Relaxed structures: amorphous In50Ga23Sn18Zn9 oxide

A learned potential made each cell by melting and quenching, and DFT then relaxed it at 0 K.

A cell of the glass, with its volume free (Ga9In19O60Sn7Zn4), relaxed in r2SCAN+rVV10:
99
Lattice="10.718 0 0 0 10.718 0 0 0 10.718" pbc="T T T"
O 2.282 3.012 0.107
O 5.946 7.918 0.109
O 1.777 10.712 0.141
In 4.319 2.114 0.248
In 9.559 9.378 0.172
In 0.635 1.741 0.398
O 6.474 5.218 0.458
O 9.555 0.664 0.611
O 6.534 1.776 0.588
O 0.462 7.896 0.593
Ga 4.929 6.406 0.827
In 6.029 10.019 0.85
In 2.466 8.624 0.988
O 8.67 7.891 1.393
In 2.275 4.675 1.504
O 8.694 3.046 1.6
O 4.467 3.625 1.629
O 3.151 6.612 1.588
In 6.691 3.619 1.724
O 4.29 9.413 1.757
O 0.324 5.214 1.976
Ga 10.056 6.787 2.027
In 8.624 1.117 2.495
O 0.501 2.369 2.456
O 5.448 6.406 2.624
O 7.246 10.288 2.702
O 8.6 5.568 2.849
O 5.151 1.132 2.907
O 2.002 9.454 2.946
Sn 9.9 3.909 3.031
O 9.962 10.383 3.207
Ga 3.81 10.323 3.264
Zn 3.704 6.266 3.646
In 4.253 2.813 3.737
O 2.81 4.388 3.671
In 0.832 0.759 3.817
O 6.336 3.9 3.83
O 10.372 7.555 3.755
Sn 6.842 5.959 3.956
O 2.873 1.016 4.091
O 8.868 2.496 4.18
Ga 1.25 8.413 4.243
In 8.716 9.034 4.178
Ga 6.25 0.269 4.272
O 7.172 7.791 4.606
O 4.86 9.81 4.729
O 0.083 4.589 4.76
O 2.328 7.095 4.914
O 5.115 6.148 5.185
O 7.758 10.512 5.313
O 6.167 1.796 5.469
O 7.994 5.24 5.513
Sn 7.602 3.241 5.595
In 9.864 6.187 5.611
O 1.054 9.703 5.562
O 0.985 1.77 5.658
In 1.734 3.775 5.703
Zn 5.605 8.312 5.746
O 3.795 3.114 5.862
Zn 2.511 0.367 6.026
Ga 4.611 4.775 6.224
O 9.489 8.153 6.237
Ga 2.648 7.181 6.753
O 9.051 3.019 6.997
O 6.087 3.973 7.03
O 2.989 5.337 7.037
O 4.178 8.058 7.076
Ga 0.076 9.262 7.209
Ga 7.639 10.459 7.154
In 5.14 1.921 7.344
In 10.656 1.597 7.444
O 3.735 0.432 7.457
O 6.673 8.908 7.477
O 9.443 10.585 7.564
O 10.11 5.777 7.695
Zn 8.205 7.669 7.663
O 1.066 3.465 7.812
O 1.207 7.776 7.768
O 6.974 1.17 8.126
O 1.195 10.635 8.077
O 7.032 6.473 8.636
Sn 9.514 4.129 8.673
In 5.167 7.827 8.853
O 4.461 3.097 9.033
In 2.68 4.297 8.952
In 6.045 4.617 9.1
O 9.575 8.244 9.107
Sn 2.883 10.406 9.15
Sn 0.281 6.82 9.392
O 10.014 2.269 9.454
O 7.75 3.481 9.451
O 4.402 5.86 9.665
O 3.236 8.541 9.699
Sn 7.981 1.472 9.9
O 4.565 0.298 10.122
O 1.609 5.572 10.095
O 9.538 5.556 10.208
O 7.635 10.168 10.208
In 7.801 6.733 10.616

A cell of the glass, with its volume free (Ga9In19O59Sn7Zn3), relaxed in r2SCAN+rVV10:
97
Lattice="10.6527 0 0 0 10.6527 0 0 0 10.6527" pbc="T T T"
O 10.145 0.296 0.037
O 4.592 7.408 0.052
O 8.537 2.969 0.52
O 10.047 5.566 0.586
O 7.342 5.465 0.764
In 0.633 7.288 1.009
In 3.455 8.972 0.968
In 7.919 10.129 1.095
O 5.948 0.937 1.383
In 6.196 7.117 1.386
In 3.604 4.863 1.535
O 9.862 8.809 1.526
Ga 2.775 1.711 1.558
In 0.255 0.033 2.133
O 1.019 2.104 2.075
In 8.603 4.379 2.072
O 2.495 10.607 2.15
O 2.246 7.623 2.339
O 3.965 2.874 2.39
O 1.809 4.904 2.621
O 5.153 5.788 2.584
O 7.252 8.566 2.576
O 8.934 0.441 2.741
O 4.559 8.992 2.865
Sn 5.633 1.922 3.083
O 7.266 3.025 3.265
Ga 1.009 3.414 3.388
O 10.482 6.74 3.44
In 9.256 8.48 3.514
O 7.917 5.877 3.609
O 9.88 3.842 3.692
Sn 1.855 6.452 3.988
O 0.441 9.568 3.99
Ga 6.104 5.602 4.127
In 2.841 9.616 4.076
O 6.533 0.428 4.173
Sn 6.106 9.019 4.187
In 8.463 1.696 4.505
O 3.502 5.573 4.824
O 4.595 1.923 4.884
O 2.026 3.127 4.854
Sn 9.521 5.608 4.868
O 8.011 9.157 5.089
O 5.901 7.195 5.166
O 2.382 7.951 5.231
O 5.921 4.343 5.419
O 4.641 9.683 5.484
O 10.221 1.347 5.556
O 0.76 5.527 5.583
In 3.925 3.725 5.68
O 2.16 0.063 5.859
In 0.083 10 5.996
Zn 1.388 1.85 6.059
Sn 5.623 0.71 6.168
O 8.553 4.586 6.217
O 9.553 7.414 6.155
In 3.993 7.03 6.296
O 7.337 1.737 6.464
Ga 8.162 8.672 6.897
Zn 1.523 4.515 7.048
In 6.807 5.471 7.038
O 6.743 10.023 7.401
O 2.503 2.955 7.455
In 0.438 6.955 7.504
O 4.832 5.485 7.579
O 1.238 8.903 7.582
Sn 3.036 9.971 7.589
O 4.306 0.84 7.693
O 2.364 6.188 7.701
O 9.437 9.884 7.727
Zn 9.165 3.719 7.79
O 7.3 7.395 7.964
O 4.159 8.338 7.956
Ga 7.645 0.988 8.26
O 0.009 4.939 8.346
O 9.212 1.984 8.523
O 1.635 0.448 8.662
O 7.79 4.82 8.798
Ga 2.343 2.1 9.1
O 6.192 2.176 9.082
In 5.974 8.854 9.106
In 3.768 6.083 9.283
Sn 0.226 9.628 9.288
O 10.2 7.654 9.371
In 8.471 6.555 9.838
O 7.228 0.008 9.869
O 0.867 2.908 10.047
Ga 0.634 4.748 10.102
O 4.474 10.024 10.072
Ga 5.314 1.001 10.242
In 6.654 3.816 10.229
Ga 9.823 2.066 10.255
O 3.491 1.865 10.51
O 4.689 4.534 10.458
O 2.126 5.689 10.639
O 7.342 8.168 10.613
O 1.605 8.87 10.569

A cell of the glass, with its volume free (Ga9In21O63Sn7Zn4), relaxed in r2SCAN+rVV10:
104
Lattice="10.9623 0 0 0 10.9623 0 0 0 10.9623" pbc="T T T"
In 9.785 3.615 0.045
O 4.704 6.042 0.092
Zn 8.865 10.628 0.331
O 10.453 0.649 0.47
O 2.487 1.171 0.504
In 8.66 7.1 0.686
Sn 3.186 10.286 0.681
O 3.787 8.329 0.933
Sn 2.848 6.49 1.032
O 5.283 2.031 1.066
O 7.952 3.162 1.242
In 3.323 2.934 1.291
In 6.257 4.533 1.345
O 1.1 7.546 1.304
O 7.445 0.09 1.736
O 2.299 4.754 1.803
O 7.371 6.097 1.937
O 10.536 2.975 1.984
O 4.738 10.303 2.004
In 0.531 0.928 2.245
O 9.478 8.402 2.191
O 1.858 10.238 2.306
Sn 5.778 0.924 2.625
Ga 4.687 8.513 2.731
O 4.816 3.938 2.765
O 3.879 6.749 2.837
Ga 0.089 7.644 2.843
O 2.082 2.302 2.97
In 0.809 4.202 3.142
O 10.506 5.889 3.111
O 6.478 8.392 3.1
In 8.19 9.698 3.101
In 8.828 2.659 3.187
O 9.729 0.532 3.401
Ga 3.924 5.205 3.809
O 6.969 1.936 3.873
In 6.855 6.515 3.966
O 4.393 0.824 4.179
O 7.866 4.559 4.296
O 0.989 8.293 4.292
In 2.321 9.89 4.335
O 4.112 8.949 4.471
O 2.491 4.325 4.604
O 10.293 3.676 4.65
Sn 2.923 2.168 4.807
Ga 9.59 5.519 4.777
O 8.62 7.158 4.829
O 1.503 0.677 5.058
O 5.305 5.481 5.064
O 7.689 10.123 5.086
Zn 9.798 10.881 5.202
In 6.346 3.388 5.276
In 5.569 10.015 5.499
O 0.003 6.109 5.947
O 4.48 2.778 6.021
O 6.237 8.018 6.087
O 10.105 9.197 6.102
O 2.613 6.758 6.298
Sn 0.829 7.942 6.336
Sn 8.231 8.443 6.332
O 10.051 1.388 6.409
Zn 9.483 3.216 6.375
O 1.903 2.616 6.589
In 1.694 4.866 6.557
O 1.884 9.647 6.682
O 7.541 2.619 6.828
In 4.668 6.76 6.798
Ga 0.956 0.863 6.938
O 8.964 4.886 7.194
O 4.79 10.766 7.205
O 7.863 9.91 7.813
Sn 3.769 2.429 7.903
O 8.555 7.308 7.999
O 3.232 4.405 8.089
O 5.705 5.413 8.068
In 8.864 0.929 8.172
In 7.389 4.166 8.32
O 0.492 4.693 8.254
Ga 10.052 5.985 8.277
O 0.262 7.516 8.261
In 3.209 9.795 8.311
O 2.495 0.942 8.379
O 10.87 0.302 8.454
O 4.172 7.921 8.464
Zn 5.918 0.033 8.768
O 5.477 2.026 8.835
Ga 8.323 8.709 9.178
O 8.656 2.744 9.4
Ga 1.774 4.472 9.603
Ga 4.696 4.856 9.561
O 7.599 0.297 9.874
In 0.983 1.036 10.02
O 1.89 9.733 10.117
O 4.596 10.16 10.052
O 6.37 4.163 10.247
O 1.998 6.248 10.185
In 0.672 8.039 10.216
In 5.159 8.04 10.25
O 3.439 3.677 10.333
O 9.574 5.695 10.304
O 0.757 3.128 10.412
O 7.157 8.106 10.493
O 9.642 8.837 10.477
In 6.847 2.091 10.607

A cell of the glass, with its volume free (Ga9In19O59Sn7Zn3), relaxed in r2SCAN+rVV10:
97
Lattice="10.7407 0 0 0 10.7407 0 0 0 10.7407" pbc="T T T"
Ga 3.379 10.176 0.098
In 4.046 4.595 0.181
O 0.101 6.961 0.296
O 1.747 9.483 0.592
O 7.843 4.857 0.734
Ga 6.632 6.215 0.734
O 7.568 7.808 0.66
Zn 1.909 7.648 0.83
Ga 5.056 1.773 0.94
O 0.898 1.279 0.952
O 9.681 9.482 1.017
O 9.237 2.458 1.518
O 3.661 3.037 1.494
O 0.74 4.475 1.505
Ga 0.461 10.309 1.628
O 3.866 0.366 1.672
O 6.793 10.357 1.78
O 5.235 5.6 1.896
O 6.236 2.564 2.081
In 8.159 8.879 2.465
In 2.212 1.777 2.573
O 2.527 7.426 2.653
In 7.759 1.418 2.84
Sn 9.967 3.789 2.833
Zn 1.539 5.581 2.978
Ga 4.289 6.818 3.027
O 5.659 8.141 3.035
In 5.081 10.211 3.228
In 4.899 3.682 3.271
O 1.108 10.615 3.346
O 8.946 10.571 3.504
O 3.3 5.134 3.608
O 0.77 2.826 3.697
O 10.468 5.526 3.714
O 8.062 7.278 3.825
O 3.766 1.919 3.904
O 8.461 3.111 3.974
O 10.512 8.443 4.051
O 6.342 0.738 4.328
In 1.905 8.758 4.25
Ga 9.692 6.884 4.658
O 3.682 9.672 4.698
Ga 6.444 7.378 4.768
O 4.642 6.835 4.969
Sn 10.141 10.227 5.052
O 5.409 3.79 5.277
Ga 3.219 5.728 5.473
O 1.89 7.009 5.504
In 0.77 2.738 5.776
O 6.331 8.982 5.765
In 4.059 2.129 5.87
Zn 8.492 2.703 5.855
Ga 6.801 0.092 5.964
O 10.055 1.23 5.998
O 2.418 4.123 5.959
O 1.013 9.634 6.192
O 7.036 6.388 6.307
O 9.913 3.883 6.43
O 9.745 7.015 6.485
O 8.598 9.833 6.46
In 4.387 9.055 6.562
O 5.002 0.373 6.853
O 2.199 1.675 6.908
O 7.406 1.551 6.991
In 5.867 4.81 7.043
In 0.954 7.633 7.282
In 7.725 8.058 7.458
O 3.989 5.85 7.566
O 4.513 3.172 7.713
In 9.45 5.272 7.814
In 2.608 4.171 7.976
O 2.941 8.456 7.964
In 1.513 10.692 8.03
In 8.89 0.55 8.084
O 7.532 4.296 8.217
O 0.875 5.698 8.318
O 5.735 8.42 8.36
In 4.831 1.412 8.679
O 0.225 8.972 8.746
O 10.713 1.084 8.904
O 8.72 6.894 8.961
Sn 4.207 7.3 9.14
O 8.177 9.576 9.224
O 3.067 0.425 9.323
O 10.023 3.984 9.775
O 8.319 1.79 9.857
O 2.252 3.772 9.923
O 5.49 5.932 9.974
Sn 7.462 3.573 10.063
Sn 9.621 8.293 10.093
O 5.491 3.086 10.222
O 5.53 0.512 10.336
Sn 0.819 5.211 10.342
O 2.782 6.321 10.43
Sn 10.256 2.129 10.535
In 6.459 9.428 10.503
O 4.432 8.624 10.739

A cell of the glass, with its volume free (Ga9In19O60Sn7Zn4), relaxed in r2SCAN+rVV10:
99
Lattice="10.8788 0 0 0 10.8788 0 0 0 10.8788" pbc="T T T"
O 5.141 2.491 0.111
O 0.88 9.084 0.281
In 6.807 6.23 0.445
O 3.188 0.578 0.547
O 0.612 3.757 0.457
O 0.621 1 0.747
In 2.726 7.235 0.689
Sn 10.242 7.793 0.692
Sn 6.999 2.631 0.781
In 4.269 4.297 0.913
Sn 7.606 10.358 0.95
O 8.987 6.014 1.102
O 0.858 6.502 1.188
O 8.862 3.131 1.362
O 3.653 8.934 1.401
Zn 1.918 10.21 1.517
O 2.76 2.981 1.765
O 6.455 1.106 2.049
O 9.144 0.145 2.114
O 6.19 4.036 2.085
In 4.247 1.396 2.217
O 3.248 5.743 2.212
In 10.385 1.867 2.281
In 1.384 4.717 2.27
O 6.309 6.908 2.301
O 9.67 8.343 2.568
O 6.906 9.419 2.562
In 9.047 4.77 2.95
In 5.012 8.572 2.957
Zn 7.887 7.759 3.078
O 10.799 3.714 3.21
O 1.088 10.26 3.173
Ga 10.062 10.03 3.543
O 4.522 10.698 3.619
Zn 6.552 0.06 3.8
O 4.452 2.608 3.935
Ga 6.194 3.303 3.941
O 8.119 3.341 4.073
Zn 2.977 6.364 4.075
O 10.292 1.057 4.242
O 8.843 6.373 4.33
O 3.475 8.203 4.318
O 1.024 6.078 4.384
O 8.228 10.387 4.898
Ga 10.492 7.143 4.968
O 6.29 8.005 5.01
O 10.656 8.953 5.048
In 1.827 9.579 4.969
Sn 8.613 1.618 5.079
O 6.591 1.657 5.056
O 5.959 4.674 5.199
In 4.44 1.062 5.507
In 7.19 6.237 5.704
O 3.415 5.58 5.763
O 2.482 0.393 6.036
Ga 7.304 9.381 6.175
O 5.532 10.214 6.231
In 4.445 8.439 6.265
O 0.678 3.462 6.416
Ga 4.569 4.315 6.359
In 1.509 5.287 6.55
O 4.04 2.65 6.85
O 10.768 6.687 6.824
O 2.444 8.596 6.757
O 8.172 7.746 6.87
O 9.091 1.901 6.951
O 7.967 5.108 7.316
Ga 2.191 0.263 7.845
Sn 10.69 2.725 7.965
O 7.6 9.961 8.004
O 5.129 4.944 8.086
O 5.329 7.752 8.069
Sn 9.224 6.486 8.154
O 6.476 2.513 8.289
O 2.381 6.078 8.326
In 1.362 7.969 8.448
In 7.897 1.049 8.506
Ga 6.836 4.3 8.502
O 0.821 10.033 8.453
O 3.862 0.295 8.711
O 10.07 4.536 8.746
O 1.492 1.8 8.797
In 4.447 2.364 8.899
Ga 4.145 6.442 8.871
Ga 6.83 8.552 8.957
O 9.771 1.624 9.404
O 7.669 6.992 9.538
O 10.479 7.268 9.528
O 3.154 8.103 9.697
O 3.142 3.647 9.947
In 10.621 10.652 10.133
O 7.373 4.324 10.313
In 4.149 9.869 10.335
O 7.518 1.006 10.553
O 6.177 9.35 10.553
In 9.655 4.373 10.722
O 4.708 6.085 10.687
O 9.014 9.335 10.74
Sn 1.935 2.318 10.824

A cell of the glass, with its volume free (Ga9In19O59Sn7Zn3), relaxed in r2SCAN+rVV10:
97
Lattice="10.8052 0 0 0 10.8052 0 0 0 10.8052" pbc="T T T"
O 8.495 2.799 0.279
O 9.78 6.189 0.258
O 2.829 2.276 0.585
In 0.825 5.345 0.582
In 6.377 9.302 0.564
In 0.746 9.047 0.722
O 5.25 4.429 0.776
O 7.436 0.224 0.854
O 0.397 0.457 0.862
Ga 4.354 6.019 0.954
In 7.29 4.283 1.111
O 2.81 4.942 1.433
In 9.96 1.979 1.511
Ga 8.84 7.143 1.532
O 0.527 3.493 1.632
O 7.066 7.723 1.663
O 1.328 7.087 1.752
O 9.831 8.61 1.983
Ga 2.318 3.258 2.288
O 6.535 2.649 2.388
O 8.415 5.481 2.367
O 5.32 10.025 2.415
O 4.439 6.941 2.523
O 1.797 9.638 2.549
In 3.386 0.019 2.935
In 7.053 0.616 2.917
O 3.671 2.113 3.039
O 9.069 1.111 3.148
Zn 2.66 6.264 3.096
In 5.976 8.04 3.436
In 0.516 8.164 3.461
Ga 5.262 2.905 3.707
O 1.793 4.078 3.933
O 4.626 4.515 4.347
Sn 8.746 5.286 4.284
O 10.295 6.462 4.368
O 7.181 9.709 4.43
O 1.111 1.33 4.53
In 10.092 0.35 4.74
O 7.142 4.275 4.745
O 2.047 7.27 4.731
O 6.167 1.453 4.806
O 9.648 3.547 4.776
O 7.459 6.944 4.802
O 10.094 9.108 4.889
O 3.713 10.802 4.986
Ga 0.61 3.21 5.163
O 4.843 8.368 5.192
Zn 3.038 4.39 5.446
Sn 5.608 10.278 5.665
In 7.786 2.642 5.844
In 5.77 5.472 5.848
Ga 2.352 0.965 5.932
Sn 8.469 8.366 5.933
Ga 3.286 7.766 6.067
In 0.411 6.477 6.224
O 8.934 1 6.321
O 3.136 2.604 6.41
O 1.206 4.639 6.42
O 3.745 5.957 6.606
O 0.607 2.19 6.872
O 6.097 3.495 6.985
O 6.897 9.133 7.018
O 9.29 6.726 7.087
O 2.13 10.298 7.113
O 5.05 0.316 7.383
O 1.613 7.681 7.386
O 9.57 9.338 7.396
O 6.522 6.163 7.624
O 8.78 3.48 7.667
In 4.649 2.339 7.816
O 4.02 8.319 7.791
Sn 9.82 1.808 8.093
In 1.644 3.625 8.195
Sn 0.626 9.326 8.181
Zn 8.07 9.949 8.494
In 7.119 4.341 8.592
Sn 3.693 10.16 8.612
In 3.082 6.31 8.652
In 5.904 7.807 8.678
O 0.087 0.303 8.902
O 8.12 0.971 8.897
O 3.159 1.29 8.991
O 3.65 4.006 8.964
In 9.14 6.908 9.241
O 1.324 5.461 9.328
O 0.349 2.719 9.571
O 10.738 8.284 9.724
O 7.675 8.418 9.692
O 5.267 9.685 9.737
O 5.812 2.488 9.765
O 2.143 9.83 9.933
O 7.495 5.522 10.148
O 4.416 6.881 10.132
Sn 1.522 1.14 10.195
Ga 7.294 1.543 10.416
Ga 4.232 3.22 10.606
